Relaxed structures from a DFT study of an O vacancy near the interface of amorphous SiO2 on amorphous InGaZnO4 (model 2)

They can include metastable forms and reference structures, such as a clean host or a free molecule. Learned potentials proposed many of the starting structures, and made any amorphous part.

A reaction's end (Ga20H2In20O149Si35Zn20, charge +2), relaxed in r2SCAN:
246
Lattice="11 0 0 0 11 0 0 0 26.7144" pbc="T T T"
In 0.031 9.113 0.145
O 7.02 1.592 0.245
O 3.503 9.083 0.152
Zn 9.062 1.239 0.288
In 8.576 6.055 0.344
O 7.362 4.137 0.46
Zn 10.684 3.644 0.57
O 6.672 6.924 0.742
O 6.917 9.547 0.682
Zn 5.955 0.223 0.979
O 9.755 10.6 1.02
Ga 2.576 10.576 1.127
Zn 2.644 7.579 1.239
O 9.664 7.829 1.267
Zn 2.334 2.616 1.729
O 3.946 6.266 1.679
O 4.284 0.06 1.768
O 9.55 2.505 1.792
O 1.444 9.227 1.815
O 1.001 4.13 1.951
O 1.661 0.897 2.161
O 9.175 5.364 2.208
In 8.42 9.325 2.293
Zn 10.59 0.78 2.481
Zn 10.673 6.717 2.527
In 7.895 3.491 2.612
In 5.688 6.691 2.625
O 3.543 3.382 2.935
O 1.497 6.902 2.933
In 2.829 5.286 3.207
O 6.608 2.048 3.359
O 7.468 7.675 3.422
Ga 4.602 10.292 3.455
O 8.959 10.888 3.542
O 6.754 5.103 3.636
O 6.426 10.227 3.648
In 0.035 3.663 3.749
Ga 1.674 8.645 3.663
O 3.572 8.781 3.672
Ga 8.469 6.01 3.948
Zn 4.811 2.436 4.003
O 0.171 1.696 4.223
Zn 1.938 0.891 4.302
O 9.141 4.12 4.438
O 4.437 6.285 4.413
O 3.897 0.652 4.476
Ga 7.367 0.729 4.454
O 10.035 6.833 4.484
O 0.948 10.066 4.619
O 1.53 4.678 5.04
Zn 6.917 8.716 5.103
Zn 10.099 0.132 5.162
Ga 5.714 5.159 5.349
Ga 3.736 7.749 5.463
O 1.814 7.806 5.531
O 4.544 3.674 5.567
O 8.664 1.397 5.653
O 5.071 9.043 5.913
Ga 2.746 3.646 6.113
O 6.692 6.753 6.073
O 8.345 9.598 6.068
O 6.214 0.972 6.193
O 2.348 1.825 6.235
In 0.245 6.367 6.162
In 9.065 3.289 6.448
O 7.028 4.244 6.404
In 4.333 0.095 6.501
Ga 1.103 9.511 6.467
O 10.999 10.997 6.929
O 4.026 6.688 7.014
O 9.547 5.344 7.111
O 2.729 9.883 7.227
Zn 7.905 0.419 7.293
Zn 6.182 2.692 7.271
Ga 7.736 5.813 7.319
Ga 0.9 1.514 7.407
O 10.921 3.062 7.437
O 10.883 8.336 7.426
Zn 5.617 7.776 7.463
Ga 9.058 8.852 7.56
O 2.804 4.137 7.873
O 8.056 2.295 8.129
O 1.086 6.112 8.179
Ga 2.997 5.98 8.345
O 8.192 7.429 8.347
O 4.442 0.633 8.557
Zn 3.361 2.53 8.845
Zn 0.111 4.486 8.758
O 8.392 10.143 8.762
O 5.406 3.07 8.988
O 5.437 8.767 9.016
O 1.699 1.439 9.063
O 7.194 5.257 9.056
Ga 0.675 7.827 9.222
In 3.554 9.726 9.152
O 2.593 7.757 9.522
Ga 8.615 2.71 9.814
O 4.167 5.749 9.798
Ga 8.724 6.176 9.803
Ga 5.66 4.649 9.907
O 0.524 9.585 10.01
Zn 9.849 10.573 10.005
O 9.974 1.509 10.144
O 9.497 4.392 10.15
O 10.337 7.073 10.222
In 7.05 8.941 10.273
In 5.275 1.34 10.418
Ga 0.711 1.978 10.491
O 3.686 2.639 10.83
O 1.041 3.818 10.774
O 3.499 10.604 11.036
O 7.359 2.159 11.087
Ga 3.696 7.077 11.111
O 7.885 7.116 11.169
O 6.108 10.618 11.288
O 8.747 9.732 11.5
Ga 2.736 3.917 11.633
O 5.895 4.732 11.741
In 1.58 10.106 11.729
O 5.306 7.856 11.829
Zn 10.577 4.676 11.897
O 0.916 1.092 12.073
O 2.968 5.685 12.217
In 9.653 7.936 12.239
O 2.714 8.263 12.258
In 7.66 0.401 12.397
Zn 6.905 3.378 12.664
In 4.419 9.641 12.709
O 10.773 6.292 12.85
In 6.669 6.409 12.753
Zn 1.457 7.056 13.15
O 0.316 9.034 13.296
O 2.56 3.415 13.405
O 6.185 1.797 13.452
O 8.054 4.736 13.532
O 10.333 3.477 13.59
O 9.009 0.73 13.821
O 8.142 7.566 13.82
O 2.452 10.47 13.785
In 0.923 2.091 13.856
In 3.43 5.075 14.241
O 5.604 10.426 14.18
O 5.236 6.228 14.4
Si 1.151 9.836 14.474
Si 9.159 4.092 14.553
Si 5.612 0.949 14.72
O 0.175 0.048 14.978
O 2.154 6.495 15.1
Si 9.536 10.967 15.108
O 4.153 1.5 15.187
Si 8.143 8.106 15.338
O 8.944 9.492 15.303
O 8.295 3.005 15.396
O 1.609 2.423 15.71
Si 5.281 7.204 15.725
O 4.013 8.21 15.73
O 9.823 5 15.765
O 6.59 8.107 15.822
O 1.434 8.917 15.771
O 6.598 1.114 16.015
Si 3.14 2.349 16.087
O 3.836 3.929 16.128
Si 2.491 7.748 16.086
Si 7.989 1.819 16.438
O 9.202 0.761 16.47
O 8.876 7.259 16.499
O 5.095 6.149 16.954
Si 9.304 5.825 17.052
Si 4.613 4.676 17.387
O 3.134 1.829 17.615
O 2.432 7.485 17.684
O 8.102 5.07 17.83
O 5.843 3.78 17.854
O 7.985 2.392 17.951
O 10.376 6.146 18.258
O 0.738 0.579 18.435
Si 7.351 3.775 18.432
O 3.584 4.78 18.61
Si 2.001 1.625 18.73
O 1.35 3.033 19.214
Si 2.489 7.863 19.247
O 9.937 9.503 19.441
O 2.95 9.368 19.582
Si 10.872 10.891 19.627
Si 10.869 6.399 19.748
O 1.001 7.516 19.84
O 2.887 1.002 19.939
O 7.378 3.8 20.05
Si 3.769 5.355 20.112
O 3.495 6.931 20.075
O 9.87 0.958 20.344
O 0.172 5.012 20.5
Si 1.299 3.817 20.621
O 5.263 5.227 20.649
Si 2.56 10.574 20.603
O 9.676 7.156 20.85
Si 9.31 8.911 20.823
O 0.961 10.463 20.753
O 2.696 4.543 21.004
O 7.717 8.919 21.122
Si 6.566 4.521 21.237
Si 9.381 0.537 21.837
O 0.971 2.747 21.771
O 7.541 5.716 21.791
O 7.763 0.459 21.932
O 9.831 9.925 21.999
O 3.194 10.574 22.061
Si 8.924 6.322 22.273
O 5.608 9.872 22.334
Si 7.193 9.973 22.309
O 6.082 3.477 22.352
O 10.001 1.501 22.953
O 9.761 5.195 23.022
Si 4.436 10.726 23.055
Si 0.413 2.272 23.199
O 8.959 7.573 23.226
O 5.023 1.217 23.286
Si 5.427 2.743 23.626
O 7.737 9.691 23.824
O 1.377 1.31 24.072
O 0.293 3.559 24.146
O 4.046 3.429 24.178
O 0.904 6.09 24.239
Si 10.697 5.023 24.355
H 6.414 5.455 24.43
Si 8.836 8.662 24.427
H 5.97 6.048 24.498
O 3.973 10.1 24.462
O 3.12 7.517 24.723
O 6.558 2.914 24.787
O 10.199 9.209 24.978
Si 2.033 6.474 25.349
O 5.518 8.282 25.417
Si 3.962 8.758 25.367
O 8.053 7.818 25.624
Si 1.25 1.369 25.703
Si 3.528 3.634 25.704
O 9.978 5.031 25.83
O 2.788 5.071 25.811
O 10.83 1.953 26.224
O 2.441 2.472 26.234
O 1.559 10.898 26.283
Si 6.442 3.045 26.411
Si 6.694 8.222 26.489
O 1.271 7.197 26.575
O 4.833 3.349 26.666

A reaction's end (Ga20H2In20O149Si35Zn20, charge +2), relaxed in HSE06:
246
Lattice="11 0 0 0 11 0 0 0 26.7144" pbc="T T T"
O 6.871 1.442 0.133
O 3.497 9.038 0.097
In 0.037 9.138 0.108
Zn 8.964 1.155 0.216
O 7.044 3.998 0.406
H 6.595 4.865 0.394
In 8.884 6.273 0.379
Zn 10.644 3.51 0.671
O 6.779 6.66 0.683
O 6.779 9.294 0.794
Zn 5.855 10.991 0.821
O 9.664 10.541 1
Ga 2.547 10.542 1.12
Zn 2.66 7.546 1.211
O 9.782 7.873 1.388
O 9.372 2.412 1.722
O 4.033 6.289 1.694
O 4.255 0.001 1.762
Zn 2.302 2.594 1.755
O 1.46 9.187 1.817
O 0.937 4.057 2.037
O 1.632 0.864 2.146
O 9.138 5.346 2.208
In 8.408 9.334 2.326
Zn 10.53 0.787 2.466
Zn 10.755 6.658 2.616
In 5.75 6.705 2.656
In 7.952 3.442 2.787
O 3.545 3.381 2.92
O 1.587 6.871 2.944
In 2.925 5.291 3.236
O 7.496 7.667 3.417
O 6.61 2.052 3.453
Ga 4.613 10.296 3.467
O 8.956 10.883 3.559
O 6.795 5.099 3.667
Ga 1.721 8.633 3.669
O 3.604 8.78 3.708
O 6.431 10.212 3.692
In 0.145 3.661 3.912
Zn 4.79 2.431 4.028
Ga 8.501 6.006 3.951
O 0.159 1.671 4.198
Zn 1.927 0.852 4.317
O 4.486 6.295 4.422
O 3.904 0.638 4.505
Ga 7.36 0.709 4.514
O 9.203 4.098 4.46
O 10.074 6.787 4.501
O 0.972 10.038 4.625
O 1.591 4.706 5.086
Zn 6.933 8.711 5.147
Zn 10.097 0.114 5.184
Ga 5.741 5.159 5.379
Ga 3.757 7.746 5.489
O 1.836 7.798 5.543
O 4.549 3.701 5.562
O 8.675 1.398 5.684
O 5.093 9.027 5.952
O 6.71 6.739 6.083
O 8.391 9.58 6.073
O 6.235 0.947 6.236
O 2.33 1.859 6.219
Ga 2.78 3.661 6.165
In 0.259 6.391 6.222
O 7.05 4.229 6.418
In 4.371 0.061 6.531
In 9.078 3.281 6.497
Ga 1.135 9.512 6.48
O 0.042 0.003 6.919
O 4.038 6.673 7.023
O 9.559 5.34 7.077
O 2.757 9.88 7.247
Zn 7.941 0.42 7.34
Zn 6.222 2.683 7.319
Ga 7.765 5.809 7.326
Ga 0.916 1.524 7.42
O 10.94 3.074 7.445
O 10.91 8.341 7.436
Zn 5.625 7.75 7.502
Ga 9.077 8.847 7.586
O 2.835 4.149 7.914
O 8.081 2.296 8.168
O 1.097 6.104 8.204
O 8.218 7.41 8.331
Ga 3.01 6.001 8.377
O 4.453 0.636 8.575
Zn 0.158 4.463 8.82
O 8.409 10.128 8.774
Zn 3.372 2.532 8.886
O 5.427 3.074 9.019
O 5.458 8.777 9.032
O 1.703 1.457 9.072
O 7.206 5.265 9.053
In 3.579 9.723 9.18
Ga 0.683 7.838 9.254
O 2.598 7.756 9.524
O 4.21 5.785 9.803
Ga 8.726 6.18 9.818
Ga 8.628 2.696 9.865
Ga 5.682 4.663 9.923
O 0.514 9.587 10.036
Zn 9.822 10.562 10.069
O 9.993 1.5 10.153
O 9.497 4.388 10.166
O 10.324 7.092 10.215
In 7.018 8.938 10.34
In 5.295 1.356 10.436
Ga 0.723 1.959 10.519
O 1.046 3.802 10.785
O 3.709 2.642 10.854
O 7.368 2.137 11.121
Ga 3.716 7.067 11.146
O 3.487 10.57 11.052
O 7.878 7.114 11.176
O 6.09 10.635 11.288
O 8.703 9.72 11.531
Ga 2.735 3.899 11.663
O 5.941 4.74 11.741
In 1.574 10.098 11.742
Zn 10.562 4.643 11.941
O 5.315 7.87 11.857
O 0.937 1.091 12.099
O 3.005 5.66 12.225
In 9.645 7.933 12.258
O 2.711 8.244 12.26
In 7.587 0.371 12.474
Zn 6.913 3.374 12.694
O 10.781 6.298 12.811
In 6.688 6.402 12.777
In 4.377 9.624 12.75
Zn 1.46 7.039 13.175
O 0.31 9.039 13.277
O 2.554 3.417 13.425
O 6.151 1.818 13.484
O 10.333 3.433 13.6
O 8.077 4.707 13.553
O 8.156 7.553 13.827
O 2.441 10.455 13.782
O 8.963 0.65 13.858
In 0.941 2.082 13.892
O 5.601 10.453 14.149
In 3.449 5.058 14.264
O 5.261 6.2 14.394
Si 1.135 9.829 14.469
Si 9.168 4.051 14.58
Si 5.594 0.955 14.748
O 0.163 0.038 14.976
O 2.17 6.49 15.063
Si 9.527 10.921 15.146
O 4.146 1.484 15.252
O 8.999 9.425 15.348
O 8.307 2.958 15.41
Si 8.162 8.06 15.362
O 4.025 8.212 15.617
O 1.63 2.41 15.731
Si 5.29 7.206 15.699
O 1.432 8.892 15.738
O 9.848 4.952 15.763
O 6.595 8.111 15.794
O 6.597 1.083 16.022
Si 2.517 7.749 16.04
Si 3.149 2.366 16.144
O 3.849 3.943 16.131
O 9.186 0.72 16.496
Si 7.982 1.785 16.463
O 8.838 7.165 16.502
O 5.074 6.178 16.933
Si 9.37 5.771 17.078
Si 4.618 4.707 17.396
O 2.523 7.496 17.618
O 3.143 1.931 17.689
O 5.874 3.835 17.822
O 8.203 4.999 17.889
O 7.944 2.351 17.969
O 10.511 6.108 18.172
O 0.725 0.752 18.427
Si 7.359 3.756 18.456
O 3.58 4.81 18.603
Si 1.997 1.738 18.8
Si 2.533 7.898 19.179
O 1.358 3.14 19.288
O 9.837 9.752 19.273
O 2.942 9.43 19.46
Si 10.825 0.028 19.571
Si 10.822 6.516 19.708
O 1.085 7.51 19.754
O 2.858 1.044 19.992
O 3.594 7.018 19.999
O 7.305 3.741 20.066
Si 3.742 5.428 20.093
O 9.884 1.096 20.371
O 9.662 7.396 20.445
O 0.101 5.133 20.529
Si 2.513 10.566 20.533
O 5.217 5.21 20.63
Si 9.269 8.957 20.601
Si 1.229 3.974 20.662
O 0.916 10.485 20.653
O 2.634 4.708 21.012
O 7.677 9.008 20.97
Si 6.442 4.408 21.241
Si 9.367 0.55 21.807
O 0.945 2.89 21.833
O 9.775 9.934 21.866
O 7.751 0.491 21.961
O 7.359 5.492 21.997
O 3.139 10.41 21.994
O 5.827 3.295 22.233
Si 7.218 9.963 22.217
O 5.627 9.865 22.276
O 9.994 1.491 22.956
Si 4.379 10.585 22.977
Si 0.396 2.265 23.195
O 4.801 1.107 23.308
Si 8.176 5.885 23.299
O 8.869 7.346 23.3
Si 5.207 2.633 23.537
O 9.418 4.873 23.474
O 7.753 9.601 23.736
O 1.318 1.231 24.052
O 3.858 3.361 24.124
O 0.35 3.475 24.267
O 0.748 6.024 24.301
Si 8.845 8.581 24.348
O 3.998 9.895 24.382
Si 10.632 4.873 24.511
H 7.284 5.75 24.471
O 6.351 2.816 24.7
O 3.051 7.391 24.721
O 10.208 9.108 24.937
Si 3.943 8.606 25.331
Si 1.926 6.403 25.35
O 5.477 8.043 25.453
Si 3.344 3.543 25.642
Si 1.144 1.288 25.67
O 8.101 7.87 25.697
O 2.667 4.995 25.83
O 10.055 4.923 26.059
O 10.729 1.834 26.23
O 2.292 2.401 26.231
Si 6.202 2.826 26.302
O 1.495 10.828 26.28
Si 6.671 8.026 26.493
O 4.64 3.195 26.605
O 1.233 7.164 26.596

A reaction's end (Ga20H2In20O149Si35Zn20, charge +2), relaxed in HSE06:
246
Lattice="11 0 0 0 11 0 0 0 26.7144" pbc="T T T"
In 0.038 9.1 0.136
O 3.504 9.084 0.125
O 6.999 1.568 0.214
Zn 9.056 1.212 0.256
In 8.58 6.043 0.334
O 7.358 4.115 0.461
Zn 10.669 3.622 0.583
O 6.691 6.905 0.731
O 6.927 9.517 0.678
Zn 5.936 0.181 0.918
O 9.762 10.579 1.002
Ga 2.574 10.579 1.12
Zn 2.667 7.581 1.225
O 9.68 7.816 1.256
Zn 2.325 2.632 1.735
O 3.974 6.283 1.702
O 4.289 0.032 1.761
O 9.515 2.47 1.756
O 1.455 9.223 1.802
O 0.971 4.12 1.97
O 1.674 0.9 2.154
O 9.175 5.355 2.187
In 8.444 9.308 2.275
Zn 10.587 0.788 2.463
Zn 10.701 6.693 2.504
In 7.912 3.477 2.608
In 5.722 6.678 2.623
O 3.528 3.397 2.95
O 1.522 6.903 2.928
In 2.865 5.308 3.223
O 6.622 2.063 3.379
O 7.486 7.67 3.41
Ga 4.606 10.302 3.459
O 8.96 10.863 3.525
O 6.78 5.104 3.637
Ga 1.694 8.647 3.657
O 3.581 8.794 3.687
O 6.423 10.225 3.669
In 0.079 3.668 3.794
Ga 8.494 5.999 3.921
Zn 4.812 2.443 4.005
O 0.171 1.695 4.2
Zn 1.941 0.887 4.307
Ga 7.372 0.719 4.441
O 9.165 4.105 4.414
O 4.465 6.298 4.415
O 3.907 0.652 4.493
O 10.06 6.802 4.466
O 0.961 10.06 4.615
O 1.553 4.695 5.044
Zn 10.108 0.129 5.15
Zn 6.928 8.715 5.102
Ga 5.741 5.164 5.346
O 1.826 7.815 5.526
Ga 3.749 7.754 5.467
O 8.661 1.381 5.639
O 4.561 3.697 5.561
O 5.084 9.038 5.928
Ga 2.77 3.664 6.118
In 0.264 6.397 6.149
O 6.696 6.739 6.087
O 8.356 9.589 6.076
O 6.218 0.97 6.209
O 2.34 1.857 6.221
In 9.051 3.27 6.417
O 7.053 4.238 6.402
In 4.36 0.078 6.512
Ga 1.124 9.525 6.467
O 0.028 0.011 6.911
O 4.01 6.707 7.024
O 9.566 5.336 7.088
O 2.747 9.89 7.237
Zn 7.911 0.408 7.286
Zn 6.198 2.693 7.283
Ga 7.755 5.805 7.319
Ga 0.907 1.535 7.4
O 10.898 3.058 7.393
O 10.899 8.352 7.426
Zn 5.613 7.765 7.475
Ga 9.071 8.848 7.564
O 2.829 4.155 7.869
O 8.071 2.291 8.127
O 1.078 6.119 8.164
O 8.219 7.413 8.329
Ga 2.988 5.99 8.355
O 4.442 0.629 8.567
Zn 10.985 4.541 8.651
O 8.4 10.129 8.765
Zn 3.353 2.557 8.87
O 5.417 3.078 8.998
O 5.452 8.768 9.027
O 1.685 1.486 9.062
O 7.186 5.278 9.053
Ga 0.67 7.834 9.23
In 3.571 9.715 9.159
O 2.583 7.754 9.527
Ga 8.621 2.705 9.815
O 4.166 5.761 9.807
Ga 8.704 6.197 9.813
Ga 5.658 4.663 9.911
O 0.515 9.582 10.031
Zn 9.844 10.576 10.021
O 9.494 4.401 10.126
O 9.978 1.513 10.158
O 10.32 7.088 10.218
In 7.05 8.971 10.279
In 5.288 1.353 10.402
Ga 0.709 1.985 10.511
O 3.718 2.65 10.847
O 1.049 3.791 10.865
O 3.484 10.568 11.038
O 7.368 2.16 11.091
Ga 3.682 7.065 11.133
O 7.865 7.142 11.172
O 6.105 10.64 11.275
O 8.729 9.738 11.511
Ga 2.744 3.892 11.679
O 5.928 4.749 11.736
In 1.572 10.095 11.74
Zn 10.585 4.675 11.903
O 5.28 7.854 11.856
O 0.924 1.083 12.087
O 2.982 5.665 12.243
In 9.636 7.943 12.243
O 2.693 8.248 12.263
In 7.641 0.406 12.406
Zn 6.904 3.382 12.673
In 4.395 9.632 12.711
O 10.754 6.306 12.832
In 6.656 6.423 12.759
Zn 1.436 7.058 13.175
O 0.307 9.026 13.303
O 6.192 1.795 13.464
O 2.59 3.407 13.451
O 10.332 3.459 13.605
O 8.05 4.715 13.574
O 8.126 7.561 13.824
O 2.44 10.452 13.787
O 8.963 0.668 13.854
In 0.934 2.098 13.86
O 5.578 10.43 14.161
In 3.43 5.083 14.266
O 5.234 6.223 14.416
Si 1.14 9.829 14.478
Si 9.162 4.064 14.575
Si 5.609 0.942 14.72
O 0.16 0.033 14.981
O 2.153 6.498 15.109
Si 9.527 10.925 15.131
O 4.162 1.504 15.196
O 8.975 9.437 15.339
O 8.321 2.967 15.425
Si 8.137 8.077 15.35
O 1.614 2.393 15.714
Si 5.28 7.197 15.738
O 4.013 8.199 15.747
O 9.837 4.967 15.781
O 6.584 8.105 15.828
O 1.435 8.913 15.774
O 6.597 1.086 16.013
Si 3.142 2.344 16.092
O 3.826 3.928 16.143
Si 2.49 7.748 16.095
Si 7.987 1.777 16.449
O 9.187 0.709 16.494
O 8.836 7.199 16.503
O 5.097 6.14 16.962
Si 9.311 5.788 17.064
Si 4.623 4.666 17.392
O 3.14 1.824 17.618
O 2.43 7.481 17.689
O 5.86 3.771 17.829
O 8.142 5.014 17.862
O 7.965 2.342 17.965
O 10.385 6.15 18.255
O 0.754 0.572 18.439
Si 7.352 3.734 18.436
O 3.615 4.767 18.63
Si 2.014 1.616 18.734
O 1.367 3.022 19.224
Si 2.496 7.855 19.25
O 9.956 9.496 19.435
O 2.961 9.356 19.583
Si 10.889 10.88 19.625
Si 10.878 6.394 19.742
O 1.011 7.504 19.842
O 2.902 0.988 19.935
O 7.349 3.764 20.05
Si 3.78 5.353 20.125
O 3.504 6.926 20.075
O 9.886 0.947 20.335
O 0.179 5.006 20.486
Si 1.306 3.817 20.621
Si 2.574 10.563 20.598
O 5.265 5.233 20.681
O 9.685 7.152 20.84
Si 9.322 8.905 20.811
O 0.976 10.455 20.75
O 2.697 4.547 21.007
O 7.731 8.918 21.102
Si 6.569 4.507 21.238
Si 9.394 0.527 21.823
O 0.972 2.759 21.776
O 7.564 5.692 21.769
O 7.779 0.452 21.915
O 9.84 9.918 21.985
O 3.213 10.566 22.051
Si 8.932 6.32 22.257
O 5.63 9.871 22.315
Si 7.213 9.968 22.292
O 6.09 3.466 22.354
O 10.011 1.488 22.94
O 9.771 5.21 23.021
Si 4.458 10.718 23.039
Si 0.411 2.272 23.195
O 8.946 7.575 23.201
O 5.038 1.206 23.284
Si 5.433 2.733 23.622
O 7.752 9.691 23.808
O 1.38 1.32 24.067
O 0.264 3.55 24.145
O 4.05 3.412 24.168
O 0.916 6.07 24.239
Si 10.696 5.021 24.355
H 6.341 5.477 24.358
H 5.893 6.07 24.396
Si 8.838 8.651 24.411
O 4.002 10.082 24.442
O 3.128 7.511 24.7
O 6.56 2.918 24.781
O 10.202 9.176 24.975
Si 2.049 6.467 25.333
Si 3.97 8.747 25.349
O 5.52 8.262 25.419
O 8.053 7.805 25.604
Si 1.258 1.377 25.696
Si 3.537 3.63 25.69
O 9.977 5.037 25.825
O 2.816 5.074 25.795
O 10.839 1.946 26.218
O 2.441 2.485 26.225
O 1.574 10.909 26.273
Si 6.44 3.032 26.403
Si 6.703 8.2 26.477
O 1.297 7.193 26.56
O 4.834 3.34 26.653
